Relaxed point defects in ZnCN2 (R-3m)

Each is one defect in a periodic cell, named by the atoms that it adds and removes. Nearby atoms may have rearranged, and its site needn't be the most stable one. Unless it was free, the lattice is the bulk crystal's, which may come from another functional.

Zn in place of one N atom (C18N35Zn19, charge +2, atomic moments summing to 0.7 μB), loosely relaxed in r2SCAN:
72
Lattice="4.8564 8.4116 0 -4.8564 8.4116 0 3.2376 1.8692 9.3343" pbc="T T T"
Zn 1.581 2.818 0.03
Zn -3.233 5.612 0.005
Zn 4.844 8.429 0.001
Zn 1.565 8.503 0.008
Zn 0.012 11.19 0.004
Zn -0.075 5.622 0.081
Zn -1.521 13.949 0.133
N 3.164 7.476 0.976
N -1.641 4.683 1.108
N 1.611 4.774 1.093
N -0.045 7.529 1.136
N -1.646 10.275 1.088
N 1.614 10.307 1.098
N -0.036 1.905 1.156
N -3.314 7.474 1.158
N 0.056 13.058 1.166
C 3.105 7.516 2.202
C 1.598 4.711 2.326
C -1.573 10.34 2.302
C 1.594 10.335 2.324
C 3.228 13.073 2.334
C -3.182 7.53 2.373
C -0.01 7.539 2.357
C 4.821 10.237 2.374
C 0.032 13.088 2.384
N 3.04 7.567 3.427
N -1.494 10.406 3.53
N 1.576 10.368 3.549
N 1.591 4.649 3.551
N 0.028 7.548 3.59
N 4.825 10.163 3.612
N 3.236 13.049 3.562
N 0.013 13.114 3.617
N 1.866 16.021 3.59
Zn 4.301 6.419 4.411
Zn -3.08 9.628 4.426
Zn -1.453 6.462 4.541
Zn 3.101 9.419 4.573
Zn 3.217 3.724 4.734
Zn 1.493 6.555 4.72
Zn 0.015 9.391 4.679
Zn 4.835 12.133 4.689
Zn 1.61 12.187 4.719
Zn 1.133 15.89 5.579
N 1.586 2.761 5.763
N -0.02 5.592 5.776
N 3.092 5.575 5.796
N -1.701 8.445 5.804
N 1.689 8.432 5.781
N 0.002 11.226 5.811
N 3.258 11.154 5.77
N 1.769 13.976 5.893
C 3.183 5.612 7.024
C 1.639 8.434 7.013
C -0.024 11.218 7.04
C 3.242 11.18 6.999
C 6.448 11.195 6.996
C 4.835 14.019 7.007
C 3.226 16.836 7.038
C 1.706 13.96 7.124
C 5.2 8.3 7.183
N 4.547 8.533 8.127
N 3.246 5.631 8.244
N 1.578 8.428 8.238
N 3.219 11.213 8.225
N 6.447 11.235 8.218
N 4.839 14.025 8.23
N -0.049 11.214 8.268
N 1.618 13.997 8.344
N 3.245 16.787 8.259
Zn 1.611 4.694 9.328
Zn 1.571 10.288 9.327

Zn in place of one N atom (C18N35Zn19, charge -2, atomic moments summing to 0.7 μB), loosely relaxed in r2SCAN:
72
Lattice="4.8564 8.4116 0 -4.8564 8.4116 0 3.2376 1.8692 9.3343" pbc="T T T"
Zn -1.561 13.839 0.03
Zn 0.014 5.418 0.068
N 0.095 1.669 1.027
N -3.18 7.33 1.04
N 3.295 7.294 1.014
N -1.554 4.514 1.106
N 0.054 7.313 1.091
N -1.582 10.097 1.133
N 1.644 10.165 1.099
N 0.029 12.939 1.099
N 1.665 4.324 1.248
C -0.073 1.958 2.224
C 3.156 7.371 2.232
C -0.013 7.438 2.31
C -1.611 10.244 2.344
C 1.597 10.246 2.321
C -0.01 13.051 2.326
C 3.201 13.087 2.327
C 1.626 15.81 2.27
C 1.608 4.554 2.438
N 3.029 7.467 3.445
N 4.564 10.663 3.376
N -0.075 7.566 3.53
N 1.557 10.341 3.545
N -0.038 13.177 3.54
N 3.088 13.255 3.527
N 1.574 15.901 3.488
N -1.624 10.406 3.567
N 1.557 4.784 3.65
Zn 3.134 9.329 4.47
Zn 0.04 3.742 4.732
Zn 3.27 3.932 4.694
Zn -1.667 6.63 4.652
Zn 1.538 6.598 4.656
Zn 4.771 6.835 4.652
Zn -3.008 9.412 4.663
Zn 0.021 9.43 4.671
Zn 1.607 12.288 4.68
N 0.033 11.355 5.738
N -0.091 5.693 5.78
N 3.281 5.86 5.772
N -1.434 8.424 5.774
N 1.51 8.401 5.769
N 3.226 11.454 5.794
N 1.529 14.236 5.795
N 1.73 3.25 5.874
Zn 4.884 9.074 5.967
C 3.276 5.644 6.984
C -1.487 8.339 6.993
C 1.579 8.334 6.985
C 0.04 11.202 6.961
C 3.171 11.386 7.018
C 1.6 14.031 7.006
C 4.836 14.024 6.999
C 1.733 3.031 7.073
C 4.796 8.853 7.833
N 3.255 5.399 8.182
N 1.677 8.288 8.212
N 0.045 11.045 8.171
N 3.14 11.251 8.236
N 1.663 13.821 8.214
N 4.904 13.933 8.225
N 3.286 16.676 8.213
N 4.881 7.705 8.339
N 6.55 11.174 8.271
Zn 1.689 4.569 9.323
Zn 0.059 7.377 9.306
Zn 1.675 10.134 9.285
Zn 4.863 10.295 9.266
Zn 0.028 12.922 9.323
Zn 3.261 13.004 9.328
Zn 3.245 18.552 9.318
